Relaxed structures: F-43m BeSe(110) on Ia-3 Gd2O3(110)

4 cells of BeSe(110) on 1 of Gd2O3(110), with [1-11] along [1-1-1]; the film is strained by +3.9% and +3.9% in the plane and −1.4% along its normal. The learned potential PET-MAD placed the film on the substrate, for up to three pairs of terminations. DFT then relaxed up to 6 Å on each side of the interface, with the rest of the substrate held and the rest of the film rigid, and the same atoms of each slab alone.

The strained slab of F-43m BeSe(110) alone (40 Be and 40 Se atoms), relaxed in r2SCAN+rVV10:
80
Lattice="9.281 0 0 -3.0936 8.7502 0 0 0 30.24" pbc="T T F"
Se 2.659 0.56 6.993
Se -0.433 2.749 6.992
Se 5.752 4.935 6.991
Se 2.66 7.124 6.992
Be 4.777 0.274 7.51
Be 1.687 2.463 7.511
Be -1.41 4.65 7.509
Be 4.779 6.837 7.509
Se 5.783 1.699 8.832
Be 8.091 1.682 8.796
Se 2.691 3.888 8.832
Be 4.998 3.869 8.797
Se -0.404 6.074 8.83
Be 1.904 6.056 8.797
Be -1.191 8.243 8.797
Se 5.784 8.263 8.831
Se 2.681 0.593 10.635
Se -0.413 2.781 10.635
Be 1.9 2.77 10.649
Be -1.193 4.957 10.649
Se 5.776 4.967 10.636
Be 4.995 7.145 10.649
Se 2.683 7.154 10.635
Be 4.994 0.581 10.65
Se 5.782 1.695 12.425
Be 8.091 1.679 12.426
Se 2.689 3.883 12.425
Be 4.997 3.867 12.426
Se -0.405 6.07 12.425
Be 1.904 6.054 12.426
Be -1.19 8.242 12.426
Se 5.782 8.258 12.425
Se 2.688 0.602 14.223
Be 4.997 0.585 14.223
Se -0.405 2.789 14.223
Be 1.904 2.773 14.223
Be -1.19 4.96 14.223
Se 5.782 4.977 14.223
Be 4.997 7.148 14.223
Se 2.688 7.164 14.223
Se 5.782 1.695 16.021
Be 8.091 1.679 16.021
Se 2.689 3.883 16.021
Be 4.997 3.867 16.021
Se -0.405 6.07 16.021
Be 1.904 6.054 16.021
Be -1.19 8.242 16.021
Se 5.782 8.258 16.021
Se 2.688 0.602 17.818
Be 4.997 0.585 17.818
Se -0.405 2.789 17.818
Be 1.904 2.773 17.818
Be -1.19 4.96 17.818
Se 5.782 4.977 17.818
Be 4.997 7.148 17.818
Se 2.688 7.164 17.818
Se 5.776 1.688 19.608
Be 8.088 1.677 19.594
Se 2.682 3.875 19.608
Be 4.995 3.864 19.594
Se -0.412 6.063 19.608
Be 1.901 6.052 19.594
Be -1.193 8.239 19.594
Se 5.776 8.25 19.608
Se 2.691 0.608 21.411
Be 4.997 0.588 21.446
Se -0.402 2.795 21.411
Be 1.903 2.775 21.446
Be -1.19 4.963 21.446
Se 5.785 4.983 21.411
Se 2.691 7.17 21.411
Be 4.997 7.15 21.446
Be 7.872 1.371 22.732
Be 4.779 3.558 22.732
Be 1.685 5.746 22.732
Be -1.409 7.934 22.732
Se 5.754 1.657 23.249
Se 2.66 3.845 23.249
Se -0.434 6.032 23.249
Se 5.754 8.22 23.249

The interface (40 Be, 40 Gd, 60 O and 40 Se atoms), relaxed in r2SCAN+rVV10:
180
Lattice="9.281 0 0 -3.0936 8.7502 0 0 0 48" pbc="T T F"
O 5.227 0.868 6.515
Gd 1.771 5.185 6.587
O 3.972 5.198 6.633
O 5.501 8.121 6.554
O -0.416 5.6 6.745
Gd 4.447 2.975 6.781
Gd -1.784 7.336 6.785
Gd 7.387 1.198 6.937
O 2.098 3.131 6.859
O 6.569 3.303 6.921
Gd 4.451 6.703 8.134
O -0.764 8.646 8.113
O 2.084 6.516 8.255
O -0.491 2.303 8.406
Gd -1.507 4.33 8.371
Gd 1.518 8.736 8.435
O 6.686 6.398 8.542
Gd 1.705 2.024 8.715
O 6.862 0.111 8.78
O 4.056 2.179 8.782
Gd -1.333 7.495 10.137
O 6.68 3.291 10.178
O 4.108 5.671 10.155
Gd 7.919 1.392 10.343
O -0.475 5.331 10.267
O 2.074 3.516 10.415
Gd 1.743 5.739 10.352
O 0.865 0.794 10.515
O 0.834 7.917 10.5
Gd 4.456 3.443 10.574
Gd 7.54 4.512 11.945
O 3.95 8.743 11.864
O -2.355 6.801 11.958
O 3.833 1.873 12.089
Gd 1.547 2.188 12.183
Gd 4.641 6.563 12.183
O -0.739 2.502 12.277
O 2.355 6.324 12.408
Gd 1.741 8.613 12.421
O 5.331 4.383 12.502
Gd 7.928 0.957 13.84
O 2.238 3.554 13.912
O -0.856 5.189 13.924
O 1.01 0.875 14.006
Gd 4.447 3.007 14.078
Gd -1.741 7.382 14.078
O 0.489 7.807 14.149
O 5.699 1.107 14.244
O 5.177 7.485 14.231
Gd 1.353 5.606 14.315
O 8.271 2.14 15.747
Gd 1.353 2.325 15.735
O 5.448 4.3 15.653
O 2.605 6.7 15.878
Gd 4.641 0 15.972
Gd -1.547 4.375 15.972
O 3.582 2.05 16.067
Gd 4.835 6.426 16.21
O -2.083 6.61 16.197
O 0.739 4.45 16.291
Gd 4.835 3.144 17.629
O 1.01 1.265 17.713
O 0.489 7.643 17.7
O 5.699 0.943 17.795
Gd 7.928 1.368 17.866
Gd 1.741 5.743 17.866
O 5.177 7.875 17.938
O 7.043 3.562 18.02
O 3.95 5.196 18.033
Gd -1.741 7.794 18.104
O 0.834 4.342 19.422
Gd 4.449 0.134 19.533
O 3.835 2.418 19.547
O 6.923 6.255 19.688
Gd 1.541 2.159 19.788
Gd 4.644 6.573 19.755
O 2.369 6.877 19.8
O 8.511 1.929 20.005
Gd -1.353 4.238 19.993
O -0.872 8.724 20.044
Gd 1.768 5.325 21.369
O 5.348 0.862 21.53
O 4.154 5.237 21.543
O 5.318 7.91 21.583
Gd 4.445 3.004 21.675
Gd -1.738 7.413 21.691
O 2.163 3.114 21.801
O 6.689 3.49 21.802
O -0.492 5.517 21.817
Gd 7.581 1.264 21.975
O 2.401 0.171 22.894
O 2.212 6.757 22.906
O -0.305 2.554 23.144
Gd 4.378 6.698 23.275
Gd -1.463 4.372 23.456
Gd 1.483 8.686 23.464
Gd 1.744 2.022 23.717
O 6.863 0.065 23.922
O 4.046 2.222 23.855
O 6.64 6.337 23.864
Be 4.36 2.738 25.244
Be -2.213 6.925 25.226
Be 7.297 0.56 25.292
Se 3.32 4.794 25.417
Se 0.237 0.312 25.545
Se 6.534 2.697 25.532
Se 0.162 6.83 25.453
Be 1.251 5.073 25.994
Se 3.349 1.447 27.108
Se 0.248 3.604 27.224
Se 6.383 5.852 27.201
Be 0.997 8.023 27.231
Se 3.295 8.04 27.154
Be 1.062 1.379 27.259
Be 7.176 3.735 27.306
Be 4.109 5.894 27.257
Se 0.22 0.359 29.045
Be 7.178 0.373 28.98
Se 6.41 2.549 29.035
Be 4.106 2.551 28.973
Se 3.321 4.736 29.014
Be 1.034 4.77 29.046
Be -2.102 6.949 28.997
Se 0.216 6.926 29.023
Be 1.009 1.475 30.8
Se 3.318 1.459 30.8
Se 0.224 3.646 30.8
Be 7.197 3.662 30.8
Be 4.103 5.85 30.8
Se 6.412 5.834 30.8
Be 1.009 8.037 30.8
Se 3.318 8.021 30.8
Se 0.224 0.365 32.597
Be 7.197 0.381 32.597
Be 4.103 2.569 32.597
Se 6.412 2.553 32.597
Se 3.318 4.74 32.597
Be 1.009 4.756 32.597
Be -2.084 6.944 32.597
Se 0.224 6.928 32.597
Be 1.009 1.475 34.395
Se 3.318 1.459 34.395
Se 0.224 3.646 34.395
Be 7.197 3.662 34.395
Be 4.103 5.85 34.395
Se 6.412 5.834 34.395
Be 1.009 8.037 34.395
Se 3.318 8.021 34.395
Se 0.224 0.365 36.192
Be 7.197 0.381 36.193
Be 4.103 2.569 36.193
Se 6.412 2.553 36.192
Se 3.318 4.74 36.192
Be 1.009 4.756 36.193
Be -2.084 6.944 36.193
Se 0.224 6.928 36.192
Be 1.01 1.478 37.968
Se 3.323 1.467 37.982
Se 0.23 3.655 37.982
Be 7.198 3.666 37.968
Se 6.417 5.843 37.982
Be 4.104 5.853 37.968
Be 1.011 8.041 37.968
Se 3.323 8.03 37.982
Se 0.22 0.36 39.785
Be 7.194 0.381 39.82
Se 6.407 2.548 39.785
Be 4.101 2.568 39.82
Se 3.313 4.735 39.785
Be 1.007 4.756 39.82
Be -2.087 6.943 39.82
Se 0.22 6.923 39.785
Be 1.227 1.784 41.106
Be 7.414 3.972 41.106
Be 4.321 6.159 41.106
Be 1.227 8.347 41.106
Se 3.345 1.498 41.623
Se 0.251 3.686 41.623
Se 6.438 5.874 41.623
Se 3.345 8.061 41.623
